Relaxed structures from a DFT study of interstitial H in a stack of amorphous Al2O3 between W(110) electrodes with 6.2 more O per nm²

They can include metastable forms and reference structures, such as a clean host or a free molecule. Learned potentials proposed many of the starting structures, and made any amorphous part.

A periodic cell (Al66HO113W80), relaxed in r2SCAN:
260
Lattice="10.3903 0 0 -0.9665 10.9352 0 0.2203 -0.4904 27.9733" pbc="T T T"
W 0.654 0.265 0
W 0.178 5.732 0.009
W 5.208 6.961 0.042
W 5.052 9.612 0.014
W 3.155 2.235 0.125
W 0.536 2.863 0.069
W 5.669 4.169 0.093
W 2.669 7.643 0.078
W 6.553 7.999 2.149
W 8.966 10.071 2.138
W 4.617 0.488 2.202
W 1.972 1.177 2.234
W 9.662 1.889 2.186
W 7.045 2.532 2.222
W 4.352 3.239 2.243
W 1.692 3.939 2.197
W 9.425 4.619 2.179
W 6.783 5.264 2.201
W 1.456 6.661 2.203
W 9.215 7.342 2.177
W 1.228 9.392 2.177
W 6.285 10.723 2.16
W 4.116 5.957 2.263
W 3.879 8.692 2.256
W 0.73 0.156 4.422
W 8.477 0.838 4.433
W 0.242 5.62 4.444
W 7.987 6.3 4.43
W 0.005 8.363 4.426
W 7.746 9.042 4.397
W 5.089 9.722 4.425
W 5.801 1.53 4.463
W 3.151 2.199 4.468
W 0.493 2.893 4.456
W 8.215 3.585 4.459
W 5.577 4.252 4.488
W 2.913 4.935 4.482
W 5.33 6.976 4.466
W 2.656 7.677 4.465
W 2.418 10.409 4.471
W 9.217 7.334 6.638
W 6.547 8.022 6.616
W 6.292 10.777 6.625
W 4.611 0.501 6.728
W 1.937 1.164 6.74
W 9.653 1.876 6.675
W 7.019 2.575 6.709
W 4.343 3.245 6.742
W 1.672 3.914 6.708
W 9.435 4.609 6.727
W 4.117 5.947 6.742
W 1.465 6.621 6.684
W 3.852 8.706 6.693
W 1.22 9.407 6.688
W 8.956 10.096 6.658
W 6.785 5.281 6.765
W 7.823 9.094 8.739
W 3.112 2.17 8.825
W 5.41 7.178 8.846
W 2.657 7.728 8.826
W 0.003 8.285 8.765
W 5.259 9.744 8.784
W 8.415 0.967 8.898
W 5.722 1.565 8.922
W 7.979 6.427 8.891
W 0.705 0.172 9.023
W 0.405 2.806 8.959
W 8.169 3.615 9.023
W 2.79 4.863 9.01
W 0.183 5.726 8.962
W 5.537 4.163 9.061
W 2.393 10.325 9.1
H 3.882 6.829 9.9
O 6.768 0.428 10.241
O 1.998 3.247 10.203
O 9.304 9.427 10.195
O 9.856 4.079 10.319
O 4.197 1.176 10.441
O 10 1.309 10.429
O 6.662 6.422 10.398
O 4.179 4.705 10.494
O 1.573 5.616 10.538
O 6.991 3.763 10.624
O 1.031 10.745 10.551
O 2.683 8.878 10.829
Al 4.394 8.389 10.996
Al 0.792 4.292 11.57
Al 6.915 -0.029 11.921
Al 8.78 9.549 11.906
Al 1.238 9.575 11.903
Al 4.22 5.298 12.12
O 4.897 6.964 12.14
O 8.237 7.93 12.144
O 8.611 -0.1 12.179
Al 4.075 1.103 12.235
Al 6.836 6.781 12.196
O 5.284 9.32 12.218
Al 9.787 1.429 12.332
Al 7.278 3.905 12.448
O 0.77 2.719 12.512
O 0.707 7.935 12.461
O 8.029 5.516 12.637
O 8.353 2.479 12.697
O 5.492 4.309 12.704
O 0.354 5.509 12.81
Al 9.468 6.731 12.805
O -0.297 10.324 12.806
O 5.758 0.874 12.931
O 2.396 10.54 12.924
O 3.546 2.56 13.136
O 2.91 5.384 13.277
Al 1.751 6.739 13.27
Al 4.993 8.234 13.656
O 3.213 8.09 13.819
Al 1.887 2.571 13.856
O 6.429 7.227 14.053
O 9.83 1.108 14.197
Al 5.014 3.369 14.156
O 6.89 3.521 14.354
Al 2.465 9.553 14.446
Al 8.372 2.108 14.514
O 9.28 7.364 14.509
Al 0.695 -0.108 14.723
Al 5.765 0.334 14.684
O 5.382 9.563 14.825
O 2.036 1.12 14.861
O 0.847 9.279 15.006
O 1.517 6.596 15.096
O 4.877 1.891 15.226
O 1.538 3.725 15.172
Al 2.584 5.163 15.293
Al 7.697 7.315 15.28
O 4.247 4.467 15.369
O 7.185 1.108 15.478
O 9.022 3.426 15.553
Al 0.256 7.716 15.603
O 3.294 10.572 15.608
Al 7.564 4.362 15.784
Al 3.341 1.11 16.08
Al 0.167 3.589 16.37
O 7.923 5.951 16.354
O 7.361 8.659 16.399
O -0.781 10.547 16.437
Al 5.672 9.14 16.54
Al 6.133 2.004 16.724
O 6.316 3.742 16.804
Al 4.636 4.258 17.14
O 4.492 8.018 17.124
O 0.163 5.121 17.243
O 2.844 5.275 17.199
O 9.78 7.803 17.167
Al 8.753 9.29 17.338
O 0.285 2.317 17.454
O 4.37 2.293 17.497
O 2.44 0.66 17.564
Al 0.547 0.704 17.917
O 5.371 10.216 17.931
Al 9.108 6.12 17.957
Al 3.75 6.717 18.05
O 7.122 1.704 18.116
O 5.194 5.611 18.192
O 2.42 8.279 18.381
O 8.255 10.536 18.463
Al 1.46 5.26 18.56
Al 3.892 9.332 18.606
O 8.206 4.572 18.689
Al 3.538 1.304 18.762
Al 7.651 0.228 18.939
O 7.831 6.953 19.098
Al 7.699 2.967 19.239
Al 6.631 5.403 19.265
O 0.224 6.431 19.29
Al 1.007 8.066 19.438
O 2.914 6.053 19.527
O 4.192 -0.122 19.621
O 0.974 1.084 19.739
O -0.049 9.375 19.651
O 6.08 3.613 19.756
O 0.931 4.095 19.808
O 4.579 8.276 19.923
O 3.324 2.568 19.953
O 8.493 1.664 20.09
Al 1.572 2.595 20.385
O 6.188 10.547 20.611
Al 0.885 -0.318 20.838
Al -0.174 5.231 20.844
Al 3.364 7.201 20.78
Al 7.866 7.155 20.88
Al 4.827 3.181 20.955
O 6.479 6.007 20.998
O 1.8 7.984 21.081
Al 5.511 9.038 21.285
Al 4.021 0.063 21.444
O 9.021 4.111 21.432
Al 8.337 0.666 21.497
O 9.463 6.817 21.528
O 3.931 4.539 21.783
O 9.815 -0.274 21.878
O 2.271 0.173 21.929
O 4.838 1.606 21.874
O 7.171 8.481 21.873
O 1.142 5.567 22.035
O 4.014 9.659 22.144
O 1.651 2.76 22.157
O 6.169 3.754 22.348
O 4.368 7.142 22.252
Al 5.391 5.539 22.383
Al 0.718 7.323 22.37
Al 2.317 4.381 22.503
Al 7.923 3.504 22.556
O 7.606 1.727 22.694
Al 8.481 9.156 23.111
O -0.109 8.674 23.198
Al 5.894 2.039 23.282
Al 1.522 1.329 23.385
Al 3.624 8.42 23.496
O 2.153 7.259 23.737
O 5.91 5.853 24.069
O 0.014 2.152 24.212
O 2.565 4.536 24.244
O 7.577 10.427 24.161
O 5.704 0.509 24.259
O 3.08 1.647 24.27
O 8.034 3.821 24.316
O 8.131 7.793 24.35
O 5.283 8.65 24.368
O 2.544 9.668 24.398
O 0.942 -0.07 24.458
O 5.277 3.141 24.639
O -0.106 5.34 24.67
Al 0.788 9.254 24.743
Al 5.939 10.281 24.829
Al 4.064 0.313 24.907
Al 9.711 3.626 24.934
Al 1.582 6.022 24.917
Al 6.492 7.331 24.905
Al 3.535 3.241 24.982
Al 9.757 0.576 25.094
Al 6.491 4.485 25.206
Al 9.203 6.705 25.36
O 0.387 7.606 25.578
O 7.66 5.838 25.873
O 8.666 1.579 26.185
O 5.137 4.888 26.549
O 6.869 -0.346 26.606
O 2.775 3.026 26.553
O 2.165 5.752 26.601
O 6.33 7.921 26.641
O 1.037 9.678 26.636
O 8.776 10.203 26.556
O 4.253 0.504 26.654
O 10.178 3.607 26.684
W 0.226 7.863 27.738
W 8.349 2.937 27.844
W 8.627 0.362 27.872
W 3.208 4.475 27.939
W 8.21 5.775 27.904
W 8.099 8.43 27.929
W 5.938 1.012 27.962
W 2.647 9.776 27.963
